Relaxed surfaces of Si6N7 (P6/m)

Miller indices refer to the conventional cell with roughly a = 12.0 Å, c = 2.9 Å. A slab's termination, or an adsorbate's site, needn't be the most stable one. Unless it was free, the lattice is the bulk crystal's, which may come from another functional.

A (10-10) slab (14 N and 12 Si atoms), relaxed in r2SCAN:
26
Lattice="2.9082 0 0 0 12.138 0 0 0 24.0582" pbc="T T F"
Si 1.454 0.12 7.375
N 0 0.992 7.872
N 1.454 10.885 8.464
Si 0 10.75 9.398
Si 0 1.493 9.551
N 1.454 2.412 9.824
N 0 9.206 10.179
N 0 0.007 10.502
N 0 4.599 11.045
Si 1.454 8.659 10.984
Si 1.454 3.634 11.064
N 1.454 6.95 11.258
Si 0 6.161 11.807
Si 0 12.046 12.251
N 1.454 11.257 12.8
N 0 1.47 13.013
Si 1.454 2.435 12.994
Si 1.454 9.548 13.074
N 0 6.062 13.556
N 0 9.001 13.879
N 1.454 3.657 14.234
Si 0 4.576 14.508
Si 0 7.457 14.66
N 1.454 7.322 15.594
N 0 5.077 16.186
Si 1.454 5.949 16.683

A (20-21) slab (70 N and 60 Si atoms), relaxed in r2SCAN:
130
Lattice="12.138 0 0 6.069 12.0136 0 0 0 27.2895" pbc="T T F"
N 7.336 5.268 7.034
Si 6.002 4.625 7.678
Si 3.482 6.506 7.693
N 9.572 7.081 7.659
N 10.955 9.645 7.833
N 4.655 0.553 7.878
Si 8.147 6.406 7.91
N 6.056 2.95 8.039
N 3.278 3.135 8.064
Si 13.705 11.393 8.261
N 4.93 5.756 8.45
Si 4.464 2.068 8.503
Si 10.486 8.19 8.498
Si 10.699 11.09 8.522
Si 7.478 2.421 8.78
N 13.129 4.78 8.847
N 12.075 7.395 8.946
N 14.994 7.663 8.941
Si 13.425 8.374 8.862
Si 10.139 3.927 9.058
Si 2.394 4.024 9.089
N 7.674 0.839 9.351
N 7.397 6.755 9.444
N 13.58 10.013 9.392
N 8.448 3.534 9.612
Si 12.243 5.806 9.782
Si 5.875 6.065 9.907
N 9.66 8.588 10.06
N 10.672 5.12 10.228
N 4.507 2.056 10.311
N 10.663 11.13 10.275
Si 8.465 7.496 10.626
Si 15.598 7.616 10.626
N 3.087 4.407 10.653
N 6.025 4.47 10.674
N 5.134 7.272 10.881
Si 4.98 0.596 11.077
Si 7.205 0.774 11.086
Si 4.529 3.573 11.104
Si 7.618 3.814 11.13
Si 10.536 9.619 11.101
Si 13.596 9.836 11.144
N 12.962 6.163 11.361
Si 14.64 5.797 11.513
Si 9.717 5.867 11.497
N 12.137 8.916 11.527
N 15.098 9.033 11.521
N 7.62 2.257 11.926
N 13.75 11.362 11.934
N 7.514 8.154 11.966
N 8.497 4.832 12.188
Si 12.202 7.329 12.371
Si 5.974 7.482 12.39
N 9.696 9.999 12.582
N 4.573 0.553 12.793
N 4.464 3.469 12.844
N 10.665 6.631 12.77
N 3.071 5.824 13.182
N 6.043 5.892 13.216
Si 8.484 8.925 13.206
Si 15.656 9.017 13.194
N 5.207 8.674 13.389
Si 7.176 2.205 13.635
Si 4.543 5.014 13.624
Si 10.57 11.047 13.636
Si 4.962 2.018 13.655
Si 7.637 5.191 13.653
Si 13.664 11.223 13.666
N 13 7.564 13.901
Si 14.689 7.22 14.095
Si 9.723 7.312 14.084
N 12.164 10.345 14.074
N 15.136 10.414 14.108
N 7.674 0.755 14.446
N 7.565 3.671 14.496
N 7.542 9.606 14.52
N 8.511 6.239 14.707
Si 12.233 8.755 14.9
Si 6.005 8.908 14.919
N 9.71 11.406 15.101
N 10.693 8.083 15.324
N 4.518 1.967 15.363
N 4.457 4.875 15.355
N 15.247 7.204 15.769
N 6.07 7.322 15.763
Si 8.49 10.37 15.792
Si 15.705 10.441 15.776
N 5.245 10.075 15.928
Si 4.611 6.401 16.145
Si 4.52 0.41 16.159
Si 7.609 0.651 16.185
Si 4.933 3.45 16.203
Si 7.158 3.628 16.213
Si 7.671 6.618 16.189
N 13.073 8.965 16.408
N 12.182 11.767 16.615
N 15.12 11.831 16.636
Si 14.747 8.621 16.664
Si 9.742 8.741 16.664
N 7.631 2.168 16.978
N 7.544 5.107 17.015
N 7.535 11.118 17.061
N 8.547 7.65 17.229
Si 12.332 10.172 17.382
Si 5.964 10.431 17.508
N 3.69 0.69 17.677
N 10.81 9.482 17.845
N 4.464 3.385 17.939
N 4.627 6.224 17.897
Si 9.744 0.2 18.2
Si 1.999 0.297 18.231
N 15.351 8.574 18.348
N 6.132 8.842 18.344
Si 4.782 7.864 18.428
N 17.216 11.457 18.442
Si 4.66 1.803 18.509
Si 7.674 2.156 18.787
Si 7.508 5.148 18.767
Si 7.721 8.047 18.791
N 13.277 10.481 18.84
Si 4.502 4.845 19.029
N 8.86 1.089 19.225
N 6.082 1.274 19.251
N 7.483 3.671 19.412
Si 10.06 9.832 19.379
N 7.252 6.592 19.456
N 8.635 9.156 19.63
Si 14.725 9.732 19.596
Si 12.205 11.612 19.612
N 10.871 10.97 20.255

A (12-31) slab (70 N and 60 Si atoms), relaxed in r2SCAN:
130
Lattice="12.4815 0 0 4.5468 12.6683 0 0 0 25.4913" pbc="T T F"
Si 8.553 1.327 6.875
Si 3.235 6.846 7.177
Si 11.549 11.067 7.164
Si 9.895 3.925 7.305
N 7.213 5.911 7.534
N 12.023 7.109 7.658
N 3.229 3.446 7.832
Si 13.087 8.289 7.751
N 7.844 0.065 7.896
Si 5.816 5.149 7.924
N 8.669 2.79 7.958
N 12.972 4.479 8.121
N 12.676 9.911 8.084
N 4.781 1.013 8.17
N 14.767 7.985 8.165
N 4.525 6.257 8.272
Si 7.599 7.313 8.318
N 8.949 8.178 8.285
N 5.941 3.54 8.435
N 10.088 10.891 8.479
Si 4.399 2.578 8.608
Si 2.001 4.188 8.581
Si 11.972 5.708 8.585
N 10.309 4.975 8.724
Si 9.354 12.314 8.992
Si 7.493 3.143 9.147
Si 9.62 9.37 9.231
Si 7.706 0.247 9.525
N 6.524 7.675 9.637
Si 12.465 9.927 9.801
Si 5.036 6.789 9.855
Si 14.835 8.065 9.921
Si 9.351 5.334 10.021
N 11.094 8.861 10.103
N 7.464 1.75 10.242
N 2.376 4.873 10.167
N 7.928 4.475 10.258
N 12.237 6.173 10.338
N 4.005 2.655 10.379
N 8.394 9.843 10.463
N 12.21 11.554 10.489
N 3.964 7.942 10.552
N 13.979 9.469 10.561
N 9.034 12.437 10.682
N 5.233 5.264 10.754
Si 13.905 6.186 10.776
Si 7.223 8.649 10.906
Si 3.76 4.242 10.966
Si 11.225 7.378 11.013
N 9.668 6.537 11.151
Si 4.489 1.364 11.384
Si 6.752 4.805 11.542
Si 8.931 10.987 11.624
Si 6.632 1.786 11.798
N 5.958 9.257 11.981
Si 4.442 8.414 12.146
Si 8.405 7.232 12.163
Si 11.872 11.539 12.209
Si 14.184 9.63 12.3
N 10.452 10.503 12.402
N 6.745 3.37 12.519
N 14.154 6.411 12.523
N 7.245 6.047 12.634
N 3.365 4.266 12.669
N 11.636 7.822 12.654
N 7.084 0.469 12.822
N 15.841 9.582 12.838
N 7.751 11.356 12.858
N 3.704 1.365 12.973
N 13.323 10.992 12.969
N 4.544 6.9 13.089
Si 13.293 7.773 13.191
Si 3.124 5.865 13.282
Si 10.553 8.989 13.345
Si 6.591 10.171 13.329
N 9.038 8.147 13.51
Si 3.817 2.949 13.693
Si 6.064 6.416 13.867
Si 8.244 12.598 13.95
Si 5.96 3.371 14.107
N 5.328 10.867 14.341
Si 6.689 0.493 14.526
Si 3.771 10.026 14.479
Si 7.772 8.754 14.585
Si 13.572 11.218 14.715
N 9.763 12.14 14.738
N 5.961 4.967 14.809
N 13.498 7.935 14.931
N 11.031 9.461 14.939
N 2.786 5.85 15.002
N 6.602 7.561 15.029
N 6.444 2.08 15.112
N 2.521 0.26 15.234
N 2.985 2.985 15.249
N 15.24 11.23 15.154
N 12.62 12.53 15.324
N 3.902 8.543 15.388
Si 5.645 12.07 15.471
Si 12.642 9.338 15.57
Si 9.959 10.615 15.636
Si 15.012 7.477 15.69
N 8.472 9.728 15.855
Si 2.743 4.488 15.967
Si 2.956 1.592 16.344
Si 5.375 8.034 16.26
Si 5.641 5.089 16.5
N 4.686 12.428 16.767
Si 8.448 0.548 16.911
Si 6.05 2.157 16.884
Si 15.506 11.695 16.906
N 4.908 6.513 17.012
N 4.508 1.195 17.056
N 6.047 9.225 17.206
Si 7.396 10.09 17.173
N 10.47 11.147 17.219
N 5.668 3.722 17.321
N 12.71 9.418 17.326
N 9.958 0.256 17.37
N 14.801 7.493 17.407
N 1.78 1.945 17.533
N 2.605 4.67 17.595
Si 9.18 12.254 17.567
N 7.219 1.29 17.659
Si 14.39 9.115 17.74
N 15.454 10.295 17.834
N 7.783 11.493 17.957
Si 0.554 0.81 18.186
Si 3.446 6.337 18.328
Si 11.761 10.558 18.314
Si 1.896 3.408 18.616

A (11-21) slab (56 N and 48 Si atoms), relaxed in r2SCAN:
104
Lattice="12.4815 0 0 -5.2244 11.3355 0 0 0 24.1736" pbc="T T F"
N 8.045 5.834 6.983
Si 2.593 3.831 7.336
N -2.078 7.514 7.304
N 3.467 7.454 7.543
N -0.534 9.932 7.498
Si 2.489 11.286 7.542
N 1.24 4.674 7.613
Si 6.739 5.367 7.8
Si 9.041 6.869 7.806
Si 2.075 8.232 7.844
N 4.801 1.478 7.932
N 6.534 3.677 8.048
N 0.603 7.449 8.107
Si -0.915 8.418 8.072
Si -1.628 4.141 8.297
Si 8.015 2.92 8.425
Si -0.442 11.264 8.395
N 2.398 9.834 8.52
N 3.723 4.006 8.719
Si 0.738 5.773 8.728
N 8.112 1.273 8.761
Si 5.016 2.868 8.764
N 6.02 6.508 8.84
Si 4.359 7.133 8.913
N 9.258 3.81 9.146
N -0.783 5.171 9.438
N 8.642 7.089 9.499
N -1.367 8.657 9.822
Si 3.446 5.307 9.856
N 1.814 5.82 10.144
N 4.268 8.433 10.138
N -0.109 11.079 10.11
Si 7.152 6.524 10.18
Si 2.821 9.409 10.164
Si 8.023 1.026 10.537
N 5.381 2.658 10.478
Si -2.534 7.635 10.527
Si 8.779 3.984 10.822
N 7.216 4.84 10.769
N 1.369 8.595 10.782
Si -0.192 9.471 10.754
Si 5.831 1.058 10.97
Si -1.342 5.788 10.965
N 3.282 10.804 11.087
N 8.734 2.348 11.446
Si 5.733 4.059 11.409
N 4.322 5.056 11.374
Si 1.416 6.917 11.404
N 6.761 7.642 11.428
Si 5.121 8.163 11.633
N 9.963 4.793 11.757
N -0.09 6.341 12.066
N -3.102 8.17 12.108
N -0.673 9.718 12.417
Si 4.169 6.347 12.54
N 5.78 0.827 12.727
N 2.529 6.868 12.746
Si 7.874 7.594 12.769
N 4.968 9.455 12.8
Si 3.557 10.452 12.765
N 6.008 3.707 13.087
Si 8.683 2.117 13.203
Si -1.85 8.723 13.209
Si 9.482 5.04 13.42
N 7.921 5.916 13.392
N 2.074 9.671 13.404
Si 0.511 10.527 13.352
Si 6.491 2.149 13.637
Si -0.658 6.875 13.647
N 9.133 0.517 13.696
Si 6.469 5.101 14.01
N 5.022 6.077 14.036
Si 2.138 7.987 13.993
N 7.476 8.691 14.029
N 9.399 3.431 14.064
Si 5.844 9.204 14.317
N -1.825 5.853 14.351
N 0.648 7.422 14.674
N -2.409 9.34 14.736
N 0.032 10.701 15.028
Si 4.931 7.378 15.26
N 3.27 8.003 15.333
Si 9.498 0.307 15.41
N 6.402 1.902 15.413
Si -3.93 8.737 15.446
N 5.567 10.505 15.454
Si 6.5 0.256 15.748
N 6.892 4.677 15.654
Si 9.732 3.246 15.778
Si -1.564 10.369 15.877
Si -2.277 6.093 16.102
N 8.687 7.061 16.067
N 2.756 10.834 16.126
N 9.713 1.697 16.241
Si 7.215 6.278 16.33
Si 0.249 7.641 16.368
Si 2.551 9.143 16.374
Si 6.801 3.224 16.632
N 5.823 7.057 16.631
N -4.431 9.836 16.56
N 9.824 4.578 16.676
Si 6.697 10.68 16.837
N -1.114 6.996 16.869
N 1.245 8.677 17.19

A (21-31) slab (70 N and 60 Si atoms), relaxed in r2SCAN:
130
Lattice="12.4815 0 0 -4.5468 12.6683 0 0 0 24.6722" pbc="T T F"
N 5.805 1.785 6.828
Si 9.09 4.006 6.941
N 5.209 5.38 7.118
Si 2.78 11.037 7.114
N -0.411 12.276 7.106
Si -0.13 3.703 7.151
Si 3.623 5.687 7.153
Si 7.272 1.386 7.283
N 3.003 2.313 7.389
Si 4.318 1.267 7.508
N -2.212 7.322 7.542
N 0.158 9.244 7.499
N 8.422 2.566 7.769
N 10.731 4.077 7.845
N 8.103 5.365 7.76
N 3.208 7.276 7.863
Si 0.03 10.935 7.863
Si 1.67 8.275 7.999
N 3.172 12.524 8.01
Si 2.664 3.706 8.149
Si -0.91 8.077 8.241
Si 6.386 5.22 8.26
Si 8.966 6.732 8.263
N 2.549 9.81 8.362
N 0.984 4.221 8.452
N 0.501 7.053 8.486
N 6.4 3.732 9.262
N 6.065 6.653 9.294
Si 4.381 7.206 9.268
N 4.609 1.424 9.368
Si 7.949 2.932 9.405
Si 0.688 5.627 9.433
Si 10.571 4.345 9.469
N 0.102 11.158 9.588
N 3.555 4.02 9.679
Si 2.894 12.64 9.734
N -1.382 8.846 9.789
Si 4.944 3.002 9.949
N 8.638 7.219 9.873
Si 2.881 9.685 10.036
Si 5.205 0.037 10.137
N 9.149 3.954 10.217
N 4.295 8.701 10.202
N -0.804 5.253 10.308
N 8.106 1.47 10.367
Si 3.449 5.537 10.513
Si -0.131 9.767 10.546
Si 7.114 6.813 10.635
N 1.793 5.997 10.723
Si -2.533 7.98 10.74
N 1.406 8.869 10.689
N 3.32 11.239 10.668
N 7.169 5.314 11.601
Si -1.381 6.278 11.613
N 6.773 8.184 11.65
N 5.261 3.024 11.698
Si 1.424 7.38 11.711
Si 5.131 8.72 11.738
Si 8.693 4.475 11.823
N 5.16 0.123 11.904
N 4.308 5.601 12.048
Si 8.02 1.549 12.128
N -0.605 10.345 12.118
N -3.119 8.852 12.153
Si 5.69 4.595 12.298
Si 3.6 11.23 12.374
Si 5.817 1.608 12.544
N -0.073 6.973 12.52
N 9.895 5.48 12.555
N 4.982 10.224 12.625
N 8.676 3.034 12.768
Si 0.597 11.35 12.849
Si 4.159 7.106 12.935
N 8.576 0.133 12.974
N 2.517 7.641 13.023
Si 7.866 8.446 12.961
Si -1.81 9.547 13.06
N 2.12 10.511 13.071
Si -0.659 7.845 13.932
N 7.497 9.828 13.949
N 5.97 4.586 14.004
N 7.884 6.956 13.983
Si 2.176 9.012 14.037
Si 9.421 6.058 14.126
Si 5.841 10.288 14.159
N 5.731 1.686 14.305
N -2.388 10.572 14.364
Si 8.632 3.12 14.535
N 4.995 7.124 14.47
N 0.141 11.871 14.456
Si 6.409 6.14 14.636
Si 8.893 0.155 14.723
N 0.652 8.606 14.8
Si 6.396 3.185 14.938
N -1.809 6.979 14.883
N 5.735 11.805 14.994
N 9.188 4.667 15.084
Si 8.602 10.198 15.24
Si -1.281 11.48 15.203
Si 5.888 0.225 15.267
N 9.228 1.733 15.304
Si 4.909 8.62 15.404
N 3.225 9.172 15.378
N 2.89 12.093 15.411
N 8.789 8.773 16.186
N 8.306 11.604 16.22
N 6.741 6.015 16.31
Si -2.282 7.748 16.431
Si 0.324 9.094 16.409
Si 2.904 10.605 16.413
Si 6.626 12.119 16.523
N 6.117 3.301 16.662
Si 7.62 7.55 16.673
Si 9.26 4.891 16.809
N 6.081 8.549 16.809
N -1.441 11.748 16.827
N 5.415 0.591 16.904
N 1.187 10.46 16.912
N -0.979 8.503 17.13
Si 9.518 1.89 17.164
N 9.132 6.581 17.174
N 10.833 0.844 17.283
Si 6.564 1.771 17.39
Si 5.667 10.138 17.519
Si -3.062 12.123 17.521
N 9.701 3.549 17.566
Si 6.509 4.788 17.558
N 4.081 10.445 17.554
Si 0.2 11.819 17.731
N 8.032 1.372 17.844

A (11-21) slab (56 N and 48 Si atoms), relaxed in r2SCAN:
104
Lattice="12.4815 0 0 -5.2244 11.3355 0 0 0 24.2874" pbc="T T F"
N 6.234 3.157 6.552
Si 7.696 2.865 7.207
Si 9.782 5.499 7.171
N 2.425 9.771 7.224
N 3.532 3.918 7.522
Si 0.559 5.327 7.49
Si 4.996 3.241 7.619
N 6.12 6.558 7.648
Si 1.636 11.129 7.562
N 7.885 1.222 7.655
N 8.923 3.887 7.8
Si 4.583 7.009 7.834
N -1.052 5.344 8.235
N 8.896 6.676 8.447
Si 3.302 5.184 8.548
N -1.422 8.673 8.614
N 0.312 11.079 8.707
Si 2.799 9.288 8.793
N 1.666 5.685 8.891
Si 7.205 6.438 8.883
N 4.258 8.358 8.889
Si -2.729 7.928 9.178
N 5.313 2.657 9.265
Si 8.109 1.044 9.417
Si -0.166 9.448 9.381
Si 8.681 3.98 9.524
N 1.323 8.491 9.46
N 7.133 4.798 9.618
Si 5.906 1.12 9.777
N 3.283 10.744 9.804
Si -1.197 5.424 9.877
N 4.238 5.096 10.097
Si 1.362 6.874 10.123
N 8.908 2.37 10.185
Si 5.652 4.077 10.218
N 6.825 7.627 10.171
Si 5.177 8.151 10.368
N 9.872 4.847 10.529
N -3.102 8.14 10.849
N -0.143 6.263 10.872
N -0.64 9.761 11.09
Si 4.116 6.388 11.264
N 5.704 0.841 11.486
N 2.466 6.881 11.479
Si 7.872 7.554 11.535
N 5.024 9.481 11.504
Si 3.575 10.426 11.469
Si -1.792 8.713 11.843
Si 8.717 2.106 11.913
N 5.953 3.712 11.897
N 2.073 9.673 12.097
Si 0.543 10.548 12.07
Si 9.424 5.022 12.217
N 7.894 5.896 12.191
N 9.239 0.521 12.39
Si 6.474 2.128 12.374
Si -0.722 6.856 12.445
N 9.488 3.392 12.801
Si 6.393 5.143 12.818
N 4.944 6.088 12.783
Si 2.096 8.015 12.752
N 7.502 8.688 12.808
Si 5.851 9.181 13.023
N -1.874 5.808 13.197
N 0.588 7.429 13.438
N -2.371 9.306 13.415
N 0.096 10.723 13.759
Si 4.791 7.418 13.919
Si 9.54 0.157 14.069
N 6.284 1.864 14.103
N 3.143 7.942 14.116
Si -3.876 8.695 14.164
N 5.73 10.473 14.19
Si -1.317 10.145 14.411
Si 9.286 3.114 14.511
N 6.685 4.825 14.483
N 2.835 10.771 14.669
Si 6.511 0.254 14.763
N 8.645 7.078 14.827
Si 7.083 3.189 14.87
Si -2.348 6.121 14.906
N 9.879 1.576 15.022
Si 0.215 7.641 15.11
N 5.71 7.211 15.399
Si 2.762 9.131 15.405
N -4.18 9.884 15.396
Si 7.169 6.281 15.495
N 9.655 4.49 15.581
N -1.092 6.896 15.674
Si 6.665 10.385 15.739
N 1.071 8.893 15.84
N -1.462 10.225 16.052
N 6.269 0.347 16.488
Si 5.385 8.56 16.453
N 7.307 3.012 16.632
N 3.847 9.011 16.639
Si 10.196 0.993 16.668
Si 8.331 4.44 16.726
N 11.66 0.315 16.765
Si -3.073 10.242 16.798
Si 7.496 1.369 17.08
N 7.543 5.798 17.064
Si 0.185 10.07 17.116
N 8.958 1.077 17.735
